Relaxed structures: R-3m RbPrSe2(0001) on Fd-3m Si(111)

6 cells of RbPrSe2(0001) on 8 of Si(111), with [1-100] along [10-1]; the film is strained by +1.3% and +1.3% in the plane and −1.1% along its normal. The learned potential PET-MAD placed the film on the substrate, for up to three pairs of terminations. DFT then relaxed up to 6 Å on each side of the interface, with the rest of the substrate held and the rest of the film rigid, and the same atoms of each slab alone.

The interface (8 H, 18 Pr, 18 Rb, 36 Se and 128 Si atoms), relaxed in r2SCAN+rVV10:
208
Lattice="7.6806 0 0 0 13.3032 0 0 0 64" pbc="T T F"
H 0.012 0.006 6.693
H 3.852 0.006 6.693
H 1.932 3.332 6.693
H 5.772 3.332 6.693
H 0.012 6.657 6.693
H 3.852 6.657 6.693
H 1.932 9.983 6.693
H 5.772 9.983 6.693
Si 0.009 0.004 8.187
Si 3.849 0.004 8.187
Si 1.929 3.33 8.187
Si 5.769 3.33 8.187
Si 0.009 6.655 8.187
Si 3.849 6.655 8.187
Si 1.929 9.981 8.187
Si 5.769 9.981 8.187
Si 1.928 1.111 8.943
Si 5.768 1.111 8.943
Si 0.008 4.437 8.943
Si 3.848 4.437 8.943
Si 1.928 7.763 8.943
Si 5.768 7.763 8.943
Si 0.008 11.088 8.943
Si 3.848 11.088 8.943
Si 1.929 1.112 11.292
Si 5.77 1.112 11.292
Si 0.009 4.438 11.292
Si 3.85 4.438 11.292
Si 1.929 7.764 11.292
Si 5.77 7.764 11.292
Si 0.009 11.09 11.292
Si 3.85 11.09 11.292
Si 0.01 2.22 12.072
Si 3.85 2.22 12.072
Si 1.93 5.546 12.072
Si 5.77 5.546 12.072
Si 0.01 8.872 12.072
Si 3.85 8.872 12.072
Si 1.93 12.198 12.072
Si 5.77 12.198 12.072
Si 0 2.217 14.418
Si 3.84 2.217 14.418
Si 1.92 5.543 14.418
Si 5.76 5.543 14.418
Si 0 8.869 14.418
Si 3.84 8.869 14.418
Si 1.92 12.195 14.418
Si 5.76 12.195 14.418
Si 0 0 15.202
Si 3.84 0 15.202
Si 1.92 3.326 15.202
Si 5.76 3.326 15.202
Si 0 6.652 15.202
Si 3.84 6.652 15.202
Si 1.92 9.977 15.202
Si 5.76 9.977 15.202
Si 0 0 17.554
Si 3.84 0 17.554
Si 1.92 3.326 17.554
Si 5.76 3.326 17.554
Si 0 6.652 17.554
Si 3.84 6.652 17.554
Si 1.92 9.977 17.554
Si 5.76 9.977 17.554
Si 1.92 1.109 18.338
Si 5.76 1.109 18.338
Si 0 4.434 18.338
Si 3.84 4.434 18.338
Si 1.92 7.76 18.338
Si 5.76 7.76 18.338
Si 0 11.086 18.338
Si 3.84 11.086 18.338
Si 1.92 1.109 20.69
Si 5.76 1.109 20.69
Si 0 4.434 20.69
Si 3.84 4.434 20.69
Si 1.92 7.76 20.69
Si 5.76 7.76 20.69
Si 0 11.086 20.69
Si 3.84 11.086 20.69
Si 0 2.217 21.474
Si 3.84 2.217 21.474
Si 1.92 5.543 21.474
Si 5.76 5.543 21.474
Si 0 8.869 21.474
Si 3.84 8.869 21.474
Si 1.92 12.195 21.474
Si 5.76 12.195 21.474
Si 0 2.217 23.825
Si 3.84 2.217 23.825
Si 1.92 5.543 23.825
Si 5.76 5.543 23.825
Si 0 8.869 23.825
Si 3.84 8.869 23.825
Si 1.92 12.195 23.825
Si 5.76 12.195 23.825
Si 0 0 24.609
Si 3.84 0 24.609
Si 1.92 3.326 24.609
Si 5.76 3.326 24.609
Si 0 6.652 24.609
Si 3.84 6.652 24.609
Si 1.92 9.977 24.609
Si 5.76 9.977 24.609
Si 1.897 3.332 26.97
Si 5.752 3.329 26.96
Si 0.012 6.657 26.972
Si 3.837 6.661 26.965
Si 1.902 9.972 26.977
Si 5.761 9.981 26.965
Si 0.017 13.298 26.973
Si 3.831 13.299 26.954
Si 5.755 1.101 27.702
Si 3.831 4.438 27.725
Si 5.761 7.761 27.742
Si 3.836 11.082 27.736
Si 1.94 1.125 27.769
Si 7.649 4.448 27.769
Si 1.937 7.767 27.796
Si 7.659 11.093 27.79
Si 1.804 0.998 30.149
Si 5.842 1.087 30.084
Si 0.101 4.341 30.147
Si 3.723 4.447 30.11
Si 5.88 7.789 30.144
Si 3.709 11.089 30.134
Si 1.793 7.635 30.184
Si 0.125 10.971 30.176
Si 3.797 2.138 30.37
Si 5.786 5.482 30.384
Si 3.791 8.782 30.385
Si 5.789 12.087 30.381
Si 7.669 2.181 31.033
Si 1.897 5.489 31.156
Si 0.029 8.846 31.195
Si 1.9 12.186 31.157
Rb 0.917 2.272 34.335
Rb 0.734 6.741 34.288
Rb 0.707 11.071 34.298
Se 2.051 0.025 36.466
Se 5.945 2.263 36.471
Se 2.055 4.499 36.477
Se 5.924 6.701 36.5
Se 2.042 8.912 36.471
Se 5.918 11.125 36.504
Pr 7.175 0.046 38.045
Pr 3.382 2.26 37.99
Pr 7.176 4.478 38.047
Pr 3.368 6.7 38.005
Pr 3.363 11.127 38.003
Pr 7.17 8.912 38.066
Se 4.614 0.049 39.638
Se 0.816 2.261 39.642
Se 4.615 4.473 39.639
Se 0.806 6.694 39.657
Se 4.609 8.914 39.652
Se 0.805 11.134 39.656
Rb 2.071 0.044 41.95
Rb 5.911 2.262 41.95
Rb 2.071 4.479 41.95
Rb 5.911 6.696 41.95
Rb 2.071 8.913 41.95
Rb 5.911 11.13 41.95
Se 7.191 0.045 44.275
Se 3.35 2.262 44.275
Se 7.191 4.479 44.275
Se 3.35 6.697 44.275
Se 7.191 8.914 44.275
Se 3.35 11.131 44.275
Pr 4.632 0.045 45.868
Pr 0.792 2.262 45.868
Pr 4.632 4.479 45.868
Pr 0.792 6.696 45.868
Pr 4.632 8.914 45.868
Pr 0.792 11.131 45.868
Se 2.072 0.044 47.461
Se 5.912 2.261 47.461
Se 2.072 4.478 47.461
Se 5.912 6.695 47.461
Se 2.072 8.912 47.461
Se 5.912 11.13 47.461
Rb 7.192 0.044 49.786
Rb 3.351 2.262 49.786
Rb 7.192 4.479 49.786
Rb 3.351 6.696 49.786
Rb 7.192 8.913 49.786
Rb 3.351 11.13 49.786
Se 4.631 0.045 52.111
Se 0.79 2.262 52.111
Se 4.631 4.479 52.111
Se 0.79 6.697 52.111
Se 4.631 8.914 52.111
Se 0.79 11.131 52.111
Pr 2.095 0.044 53.707
Pr 5.885 2.26 53.745
Pr 2.095 4.478 53.707
Pr 5.885 6.694 53.745
Pr 2.095 8.913 53.707
Pr 5.885 11.129 53.745
Se 3.352 2.262 55.312
Se 3.352 6.696 55.312
Se 3.352 11.13 55.312
Se 7.2 0.044 55.351
Se 7.2 4.478 55.351
Se 7.2 8.912 55.351
Rb 0.817 2.256 57.352
Rb 0.817 6.691 57.352
Rb 0.817 11.125 57.352

The strained slab of R-3m RbPrSe2(0001) alone (18 Pr, 18 Rb and 36 Se atoms), relaxed in r2SCAN+rVV10:
72
Lattice="7.6806 0 0 0 13.3032 0 0 0 36" pbc="T T F"
Rb 0.748 2.263 6.574
Rb 0.748 6.697 6.574
Rb 0.748 11.132 6.574
Se 2.048 0.045 8.534
Se 2.048 4.48 8.534
Se 2.048 8.914 8.534
Se 5.915 2.263 8.581
Se 5.915 6.697 8.581
Se 5.915 11.131 8.581
Pr 3.372 2.262 10.125
Pr 3.372 6.697 10.125
Pr 3.372 11.131 10.125
Pr 7.159 0.045 10.184
Pr 7.159 4.48 10.184
Pr 7.159 8.914 10.184
Se 4.6 0.045 11.747
Se 4.6 4.479 11.747
Se 4.6 8.914 11.747
Se 0.81 2.262 11.753
Se 0.81 6.697 11.753
Se 0.81 11.131 11.753
Rb 2.066 0.044 14.073
Rb 5.906 2.261 14.073
Rb 2.066 4.478 14.073
Rb 5.906 6.695 14.073
Rb 2.066 8.912 14.073
Rb 5.906 11.13 14.073
Se 7.185 0.044 16.398
Se 3.345 2.261 16.398
Se 7.185 4.479 16.398
Se 3.345 6.696 16.398
Se 7.185 8.913 16.398
Se 3.345 11.13 16.398
Pr 4.627 0.044 17.991
Pr 0.786 2.261 17.991
Pr 4.627 4.479 17.991
Pr 0.786 6.696 17.991
Pr 4.627 8.913 17.991
Pr 0.786 11.13 17.991
Se 2.067 0.043 19.584
Se 5.907 2.26 19.584
Se 2.067 4.477 19.584
Se 5.907 6.695 19.584
Se 2.067 8.912 19.584
Se 5.907 11.129 19.584
Rb 7.186 0.044 21.909
Rb 3.346 2.261 21.909
Rb 7.186 4.478 21.909
Rb 3.346 6.695 21.909
Rb 7.186 8.912 21.909
Rb 3.346 11.13 21.909
Se 4.625 0.044 24.234
Se 0.785 2.261 24.234
Se 4.625 4.479 24.234
Se 0.785 6.696 24.234
Se 4.625 8.913 24.234
Se 0.785 11.13 24.234
Pr 2.089 0.043 25.83
Pr 2.089 4.478 25.83
Pr 2.089 8.912 25.83
Pr 5.88 2.259 25.869
Pr 5.88 6.694 25.869
Pr 5.88 11.128 25.869
Se 3.346 2.261 27.435
Se 3.346 6.695 27.435
Se 3.346 11.13 27.435
Se 7.195 0.043 27.474
Se 7.195 4.477 27.474
Se 7.195 8.912 27.474
Rb 0.811 2.256 29.475
Rb 0.811 6.69 29.475
Rb 0.811 11.124 29.475
